Relaxed structures: amorphous Al44Y23Hf19Si14 oxide

A learned potential made each cell by melting and quenching, and DFT then relaxed it at 0 K.

A cell of the glass, with its volume free (Al17Hf7O63Si5Y9), relaxed in r2SCAN+rVV10:
101
Lattice="10.8196 0 0 0 10.8196 0 0 0 10.8196" pbc="T T T"
O 7.884 0.619 0.029
Al 9.406 8.522 0.134
O 5.603 9.366 0.098
O 6.193 3.972 0.321
Al 6.893 2.09 0.442
Si 6.384 8.074 0.535
O 2.983 3.475 0.586
Al 9.418 0.916 0.983
O 7.892 8.126 0.994
O 9.892 10.045 1.037
O 9.386 4.896 1.494
Si 3.83 7.236 1.515
Y 4.534 10.656 1.479
O 5.545 1.835 1.594
O 8.35 2.379 1.559
Al 1.844 4.767 1.61
O 2.377 0.514 1.686
O 10.327 7.769 1.651
Hf 4.664 3.628 1.828
O 3.494 5.667 1.781
O 5.492 7.288 1.783
O 3.115 8.41 2.313
O 0.924 3.409 2.392
Al 10.136 9.266 2.554
O 10.357 1.105 2.657
Hf 9.781 3.171 2.718
O 1.177 5.863 2.927
Hf 9.971 6.238 2.881
O 6.115 10.063 2.933
Al 1.244 0.49 2.96
O 5.878 4.626 3.089
O 3.704 3.143 3.507
O 0.68 9.727 3.542
O 8.06 6.851 3.682
O 8.796 9.592 3.662
Hf 6.104 6.402 3.859
Si 7.201 9.892 4.029
O 9.391 4.645 4.081
Y 1.957 7.784 4.086
O 1.82 1.071 4.544
Y 1.759 3.311 4.511
O 4.473 7.349 4.535
O 10.562 7.417 4.551
O 10.252 2.489 4.817
Y 9.843 0.343 5.137
O 6.916 8.626 5.125
O 7.437 0.25 5.174
Y 5.152 3.354 5.241
Hf 8.815 7.692 5.448
O 6.126 5.272 5.56
Al 9.688 3.956 5.668
O 2.66 9.247 5.721
Al 2.138 0.075 6.01
O 2.447 6.55 5.983
O 0.502 4.617 6.055
O 3.139 3.521 6.18
Hf 4.213 8.083 6.387
O 8.965 9.387 6.556
Al 7.05 9.911 6.581
O 0.502 10.711 6.644
O 8.356 3.66 6.654
Si 1.342 5.79 6.846
O 8.31 6.484 6.834
O 5.247 9.726 6.755
O 5.965 2.267 6.917
Al 6.813 5.682 7.127
O 3.086 0.981 7.168
O 0.203 6.833 7.451
O 5.513 6.858 7.544
Al 2.661 2.636 7.609
Al 7.429 2.771 7.849
Y 0.049 9.094 8.007
O 7.083 10.602 8.167
O 1.864 5.139 8.277
Y 5.027 0.655 8.359
O 8.932 1.734 8.447
O 3.466 7.978 8.425
O 6.771 4.539 8.505
O 1.174 2.541 8.609
O 3.765 3.054 8.93
Al 8.354 0.188 9.231
Al 10.31 2.606 9.214
Al 4.801 6.901 9.183
O 6.428 2.249 9.441
O 9.724 4.279 9.423
Hf 0.127 5.93 9.397
O 9.396 9.592 9.434
Al 5.398 3.811 9.458
O 1.995 9.971 9.463
O 4.306 5.293 9.648
O 1.061 7.746 9.743
Si 2.503 8.459 9.68
Al 2.767 4.431 9.786
O 9.381 6.95 10.017
O 6.309 6.952 10.153
O 4.112 0.65 10.312
Y 2.093 1.236 10.472
Y 7.992 5.315 10.568
O 10.578 1.703 10.701
O 3.539 7.647 10.743
O 1.399 5.205 10.764

A cell of the glass, with its volume free (Al16Hf7O62Si6Y8), relaxed in r2SCAN+rVV10:
99
Lattice="10.7484 0 0 0 10.7484 0 0 0 10.7484" pbc="T T T"
O 2.181 6.505 0.091
Y 4.808 10.579 0.13
O 6.558 3.454 0.195
O 8.664 7.337 0.301
O 6.151 8.835 0.428
Al 9.667 5.922 0.508
O 0.461 3.145 0.654
Hf 2.05 8.846 0.702
O 8.758 1.854 0.896
Al 0.909 1.444 0.985
O 6.138 6.354 0.959
O 8.537 4.747 1.248
Al 6.745 4.772 1.404
Si 1.78 5.96 1.618
O 1.164 10.491 1.559
O 4.091 1.428 1.721
O 0.169 5.596 1.722
O 3.879 9.188 1.683
Hf 9.918 3.492 2.214
Hf 5.417 8.041 2.219
O 6.348 0.454 2.327
Al 8.038 0.979 2.35
O 2.718 4.888 2.308
O 1.94 7.438 2.372
O 0.193 1.741 2.685
O 6.063 4.341 2.93
Si 4.984 1.095 3.013
O 8.213 2.546 3.141
Al 0.176 10.63 3.107
O 9.12 10.605 3.05
O 4.849 6.762 3.618
O 6.645 8.53 3.686
O 0.024 8.931 3.652
Al 6.936 3.308 4.038
O 10.334 4.109 4.031
Y 3.985 4.744 4.047
Al 1.331 7.882 3.963
O 4.167 0.082 4.085
O 5.56 2.128 4.22
O 8.151 6.509 4.183
O 1.429 0.444 4.385
Y 8.671 8.943 4.548
Al 6.426 6.928 4.705
O 0.802 6.455 4.797
O 2.502 8.851 4.929
Si 2.772 10.486 4.923
Y 0.652 2.513 5.144
Hf 9.495 5.554 5.23
O 2.626 3.407 5.299
O 7.889 3.99 5.33
O 5.717 5.445 5.518
O 7.627 0.077 5.687
Y 5.508 0.517 6.187
O 9.717 7.53 6.153
O 9.984 10.115 6.181
O 3.141 6.059 6.253
O 3.153 0.222 6.435
O 9.433 2.072 6.423
Al 1.394 5.987 6.368
O 7.074 7.641 6.371
Si 8.919 0.528 6.577
O 0.585 4.445 6.561
O 5.022 9.201 6.552
Al 2.354 3.685 7.108
Y 3.118 8.388 7.133
O 8.819 5.411 7.209
Al 10.64 8.721 7.214
O 6.463 2.125 7.345
Hf 7.895 3.552 7.281
Hf 4.94 5.525 7.285
O 1.495 2.166 7.542
O 4.057 3.75 7.548
Al 8.431 7.122 7.53
Al 6.052 8.358 7.73
O 1.308 9.631 7.715
O 1.175 7.087 7.769
O 8.696 0.435 8.184
O 4.655 7.276 8.233
O 6.433 4.587 8.265
O 9.433 8.347 8.441
Hf 2.22 0.492 8.492
O 6.403 9.902 8.609
O 1.969 4.601 8.714
O 7.142 7.311 8.825
O 4.053 1.092 9.087
Y 5.254 2.838 9.053
Y 0.252 3.255 9.202
O 8.685 3.068 9.258
Al 1.268 6.116 9.318
Si 7.662 10.646 9.276
O 10.442 5.471 9.771
O 2.987 9.625 9.869
O 1.087 1.178 9.991
O 6.878 1.209 9.989
Al 9.521 8.627 10.166
Si 7.823 2.499 10.508
Al 6.955 7.427 10.546
O 8.534 10.012 10.458
O 0.378 8.321 10.593

A cell of the glass, with its volume free (Al17Hf7O63Si5Y9), relaxed in r2SCAN+rVV10:
101
Lattice="10.7342 0 0 0 10.7342 0 0 0 10.7342" pbc="T T T"
O 8.78 0.849 0.007
O 7.45 3.269 0.058
Al 5.908 10.218 0.146
Si 10.355 0.997 0.159
O 3.861 6.542 0.23
O 10.369 7.038 0.178
Al 8.617 4.471 0.546
Y 8.2 7.988 0.459
O 2.42 1.46 0.648
Hf 5.787 5.736 0.585
O 4.355 9.61 0.601
O 1.858 8.52 1.028
O 7.761 5.841 1.107
Al 6.215 2.412 1.265
O 7.08 9.692 1.268
Al 0.331 7.881 1.618
Hf 3.742 7.973 1.635
O 10.672 1.105 1.776
O 5.512 4.006 1.77
O 9.735 8.959 1.785
O 1.57 3.554 1.867
O 9.602 4.015 1.93
O 5.601 7.176 2.048
Al 1.516 1.807 2.13
O 4.892 1.444 2.174
O 7.505 2.038 2.533
Al 0.386 4.627 2.607
O 0.658 6.408 2.723
Y 8.433 10.498 2.796
Si 3.973 0.62 3.184
O 3.86 9.705 3.257
O 2.416 1.066 3.37
O 3.284 7.092 3.392
Hf 8.799 3.058 3.735
Y 5.357 3.479 3.999
O 7.36 4.377 4.144
Al 1.705 6.952 4.099
O 10.709 4.047 4.235
Y 5.461 7.463 4.287
O 9.312 9.238 4.337
O 1.385 8.643 4.371
O 6.57 9.887 4.39
O 4.623 1.024 4.649
O 9.397 1.302 4.572
Al 2.919 9.361 4.792
O 7.386 6.921 4.921
O 4.862 5.429 5.014
Si 6.015 0.355 5.287
O 3.393 3.272 5.305
O 6.87 1.743 5.406
O 1.803 5.738 5.445
Y 0.152 10.385 5.386
Al 7.964 5.359 5.541
O 9.633 6.168 5.709
Al 3.405 4.923 5.831
Al 0.165 4.953 5.786
Hf 8.679 8.205 5.841
O 4.083 8.493 5.756
O 8.713 3.628 6.041
O 2.367 10.561 5.961
Hf 8.562 1.563 6.626
O 8.368 10.245 6.638
O 10.474 8.717 6.702
O 5.41 0.026 6.785
Y 3.146 1.672 6.76
O 10.593 1.264 7.065
O 7.092 8.144 7.33
O 0.029 4.206 7.423
O 7.64 5.522 7.38
O 3.605 4.796 7.617
Hf 4.295 9.122 7.662
Al 8.959 4.407 7.832
O 5.077 2.577 7.945
O 4.727 7.241 8.07
Al 0.168 2.55 8.249
Al 7.543 9.672 8.179
O 7.315 0.953 8.301
Al 6.454 6.671 8.294
O 1.945 2.543 8.473
O 8.901 2.732 8.453
O 0.601 6.686 8.547
O 3.79 0.333 8.623
Al 5.511 0.9 8.557
Si 4.672 3.996 8.616
O 2.544 8.697 8.675
Y 0.071 8.823 8.734
Y 2.887 6.497 9.036
O 5.809 5.025 9.105
O 5.935 9.804 9.106
O 8.754 9.034 9.291
Al 7.827 1.894 9.74
O 9.402 5.002 9.659
Si 0.036 5.9 9.823
O 3.903 3.779 10.031
O 6.599 7.158 9.991
O 0.078 2.417 10.135
O 0.428 10.576 10.088
O 1.324 5.073 10.324
Y 2.592 10.313 10.317
Hf 2.084 3.188 10.438
O 6.031 1.265 10.475

A cell of the glass, with its volume free (Al17Hf8O65Si5Y9), relaxed in r2SCAN+rVV10:
104
Lattice="10.8911 0 0 0 10.8911 0 0 0 10.8911" pbc="T T T"
O 7.94 0.947 0.233
Al 3.812 5.569 0.206
O 10.284 2.221 0.442
O 5.783 2.7 0.37
O 6.772 7.934 0.502
O 9.193 6.462 0.631
Al 3.077 8.468 0.574
O 10.01 10.625 0.837
O 2.009 1.177 1.037
Y 9.775 4.262 1.05
O 3.562 4.095 1.147
O 3.261 6.865 1.212
Al 9.206 1.315 1.546
O 0.253 7.833 1.582
O 6.394 5.102 1.679
O 6.294 9.996 1.79
O 4.477 0.954 1.908
O 3.101 9.393 2.032
Al 7.186 8.504 2.149
Al 10.459 9.466 2.062
O 8.357 2.833 2.247
Y 5.397 3.061 2.439
O 0.674 4.181 2.419
Al 9.739 6.989 2.445
Al 2.472 4.166 2.537
O 8.912 8.598 2.454
Hf 2.621 0.393 2.803
O 8.96 5.467 2.963
Al 5.576 0.03 3.135
Al 7.249 5.475 3.138
Y 2.084 7.719 3.224
O 0.832 9.957 3.173
O 9.481 0.872 3.268
O 6.701 7.15 3.257
O 3.345 2.978 3.492
O 2.352 5.581 3.591
O 6.411 1.471 3.712
Al 0.608 5.189 3.917
O 10.865 6.835 3.906
Hf 8.212 2.205 4.202
O 6.541 9.538 4.222
O 4.154 10.683 4.19
O 6.615 4.294 4.327
O 1.731 1.175 4.466
Al 5.979 7.899 4.641
O 4.287 7.626 4.798
Y 10.783 0.173 4.962
O 9.511 9.238 5.076
O 0.649 4.266 5.355
O 1.831 7.94 5.47
Y 2.509 2.891 5.574
O 9.142 3.291 5.62
O 8.563 0.735 5.752
Si 6.05 4.055 5.877
Hf 7.762 9.768 5.884
Al 4.38 10.769 5.91
O 4.442 4.152 6.008
O 6.975 7.658 6.041
Si 3.329 7.935 6.067
Y 10.639 7.808 6.267
O 6.646 2.62 6.361
O 3.817 1.363 6.623
O 9.424 5.986 6.621
O 3.557 9.44 6.679
O 6.007 10.733 6.692
Al 10.419 4.413 6.753
O 0.04 1.563 6.947
O 6.538 5.18 6.972
Al 7.78 6.423 7.069
O 0.58 9.953 7.169
Hf 8.755 2.177 7.374
O 3.432 7.073 7.418
O 8.729 8.791 7.459
O 1.173 4.472 7.765
Hf 5.442 1.577 7.897
Si 0.171 0.375 8.04
O 9.571 3.697 8.144
Y 4.352 5.184 8.084
O 0.492 7.508 8.433
Y 2.197 8.926 8.514
O 9.543 0.459 8.72
O 4.425 3.068 8.72
O 7.258 2.024 8.772
O 7.677 6.946 8.858
Si 8.245 8.476 8.948
O 1.167 0.407 9.33
Si 1.394 4.467 9.358
O 7.347 9.761 9.452
O 4.994 0.517 9.607
O 2.766 5.332 9.671
O 1.678 2.979 9.97
O 9.461 8.773 9.991
O 5.264 5.73 10.079
O 4.184 8.904 10.189
O 0.292 5.24 10.305
Al 8.959 10.613 10.255
Hf 0.008 7.279 10.373
Al 7.291 2.524 10.467
O 8.007 4.141 10.527
O 1.615 8.505 10.52
Al 0.86 1.578 10.691
Y 3.8 2.113 10.704
Hf 5.769 9.904 10.718
Hf 7.101 5.924 10.857

A cell of the glass, with its volume free (Al17Hf7O63Si5Y9), relaxed in r2SCAN+rVV10:
101
Lattice="10.7808 0 0 0 10.7808 0 0 0 10.7808" pbc="T T T"
Hf 6.483 1.1 0.005
O 2.682 1.62 0.023
O 8.515 1.188 0.093
O 1.271 7.336 0.226
O 3.248 9.449 0.593
O 9.529 6.931 0.697
O 6.879 7.558 0.709
Hf 5.002 8.308 0.742
Al 10.613 8.358 0.708
O 9.107 9.477 0.734
O 10.062 3.557 1.022
Si 5.766 4.338 1.136
O 4.91 1.148 1.197
Al 2.269 6.209 1.156
Si 3.655 2.155 1.269
O 6.815 3.039 1.31
O 4.248 3.674 1.281
O 3.898 6.766 1.412
Hf 1.777 10.674 1.554
O 0.233 1.01 2.187
O 0.387 9.161 2.166
O 7.119 0.487 2.286
Y 8.131 6.577 2.321
O 6.125 5.344 2.357
O 2.754 1.723 2.502
O 1.322 6.263 2.598
O 5.319 8.829 2.671
Al 7.169 2.204 2.8
Al 9.955 3.452 2.771
Y 9.352 10.61 2.754
O 9.362 5.035 3.319
Al 6.04 10.287 3.275
O 2.277 10.153 3.403
O 8.786 2.274 3.476
Y 4.572 6.619 3.621
O 0.7 3.443 3.66
Al 1.295 5.053 3.825
O 9.4 7.595 3.797
O 4.729 0.28 4.145
O 3.027 4.991 4.116
Y 0.941 8.245 4.067
O 6.202 2.546 4.194
Y 1.519 1.455 4.294
O 3.139 8.001 4.433
O 7.225 9.723 4.488
O 6.484 7.166 4.734
Al 3.565 9.731 4.699
O 10.463 10.718 4.77
Al 9.472 6.115 4.853
Al 4.905 1.738 5.098
O 0.515 5.961 5.129
O 3.523 2.801 5.373
Si 3.557 4.427 5.548
Si 6.521 8.648 5.472
O 8.177 4.952 5.587
O 4.999 5.19 5.63
O 2.619 0.039 5.769
Y 7.701 2.737 5.823
O 5.02 9.198 5.913
Si 10.02 0.576 6.208
O 0.017 2.071 6.27
O 9.499 7.01 6.45
O 8.488 0.857 6.525
Hf 6.728 5.886 6.491
O 1.278 8.484 6.537
O 5.775 1.653 6.611
O 2.617 4.989 6.735
O 7.035 8.149 6.951
Hf 0.795 6.691 7.081
Al 1.737 10.256 7.149
O 10.725 10.497 7.418
O 6.461 4.033 7.517
Al 0.578 2.453 7.939
Al 8.759 7.394 8.017
O 1.915 1.32 8.053
Al 5.54 2.485 8.139
Y 5.234 9.556 8.192
O 2.962 9.806 8.339
O 0.891 4.135 8.441
O 7.505 6.145 8.372
O 2.302 6.733 8.577
O 3.924 3.131 8.659
O 10.37 6.857 8.713
Hf 2.71 4.755 8.852
O 4.931 0.849 9.044
O 8.531 8.827 9.025
Al 3.25 1.458 9.14
O 10.243 1.977 9.18
Al 7.151 4.517 9.191
O 6.738 2.573 9.434
O 4.479 8.027 9.545
Y 9.803 10.642 9.507
O 8.795 4.225 9.684
Hf 2.457 8.472 9.736
O 5.952 4.937 10.435
Y 10.572 5.384 10.365
O 0.777 9.717 10.401
O 6.407 9.853 10.381
Al 9.275 2.724 10.465
Al 7.809 8.712 10.616
O 2.095 4.916 10.751

A cell of the glass, with its volume free (Al16Hf7O62Si6Y8), relaxed in r2SCAN+rVV10:
99
Lattice="10.6666 0 0 0 10.6666 0 0 0 10.6666" pbc="T T T"
O 1.392 5.554 0.094
O 7.614 6.268 0.063
O 6.443 8.791 0.103
O 7.403 3.434 0.297
O 9.087 8.391 0.434
Hf 2.781 6.931 0.52
Al 3.458 10.384 0.604
O 7.195 0.383 0.723
Hf 0.21 9.634 0.655
O 0.44 1.564 0.795
Y 8.878 1.947 0.9
O 4.792 6.598 1.137
O 5.047 2.963 1.218
Y 9.58 6.092 1.155
O 1.188 8.03 1.193
Al 7.825 9.48 1.327
Al 5.44 8.186 1.429
Y 6.128 4.946 1.517
O 3.259 1.093 1.648
O 3.845 8.95 1.585
O 9.302 10.376 1.905
O 9.98 3.847 2.085
Al 1.578 1.408 2.157
O 1.013 10.433 2.482
O 6.802 8.54 2.576
O 7.928 5.207 2.663
O 2.533 6.204 2.671
Hf 4.168 2.466 2.951
O 2.113 2.847 3.03
O 7.98 2.488 3.143
Si 8.779 3.939 3.201
O 10.442 6.467 3.197
Y 2.277 8.726 3.331
O 4.745 4.452 3.43
O 5.562 1.017 3.493
Al 10 10.366 3.567
Y 1.026 4.626 3.799
Al 3.672 5.777 3.938
Al 7.237 1.13 4.048
O 0.104 8.885 4.193
O 8.172 10.279 4.154
O 10.398 1.204 4.332
Al 7.246 8.708 4.349
O 3.181 10.293 4.276
Si 10.112 7.422 4.452
O 3.948 7.47 4.522
O 9.563 4.155 4.611
O 8.575 7.646 4.772
Al 4.582 0.315 5.01
O 5.711 9.508 5.078
O 4.132 2.18 5.167
O 2.597 5.257 5.241
O 7.026 4.488 5.312
O 6.295 7.253 5.484
Si 4.95 8.155 5.623
O 6.866 1.542 5.721
O 0.24 6.791 5.745
Si 0.01 1.458 5.906
O 1.469 2.099 6.068
Hf 5.703 3.173 6.107
Al 8.573 3.85 6.099
O 9.553 2.466 6.544
Al 6.855 5.939 6.508
O 10.216 0.113 6.794
O 4.103 0.246 6.784
Al 3.025 1.724 6.823
O 5.253 5.1 6.996
O 8.718 5.399 6.975
Y 2.458 6.658 7.025
O 4.185 8.214 7.031
Al 10.027 6.504 7.235
O 7.311 3.289 7.479
O 1.544 8.774 7.497
O 4.107 3.01 7.598
Y 8.068 1.165 7.791
Al 10.62 9.404 7.84
O 9.515 7.981 8.041
O 0.695 5.771 8.096
O 2.197 0.862 8.205
O 6.986 6.653 8.162
Si 4.414 4.477 8.301
Hf 3.203 9.703 8.326
O 7.346 9.801 8.639
O 3.205 5.412 8.659
O 6.3 1.498 9.208
O 1.249 3.353 9.198
Y 7.8 4.667 9.16
O 9.392 1.95 9.391
Hf 7.807 7.956 9.368
O 10.37 10.175 9.4
Hf 0.717 1.455 9.465
O 5.433 4.222 9.545
Si 0.73 4.84 9.462
O 3.097 8.012 9.596
O 9.816 4.935 9.895
O 4.507 10.398 9.874
Al 6.278 10.52 9.906
Al 5.888 2.69 10.376
O 1.94 10.365 10.411
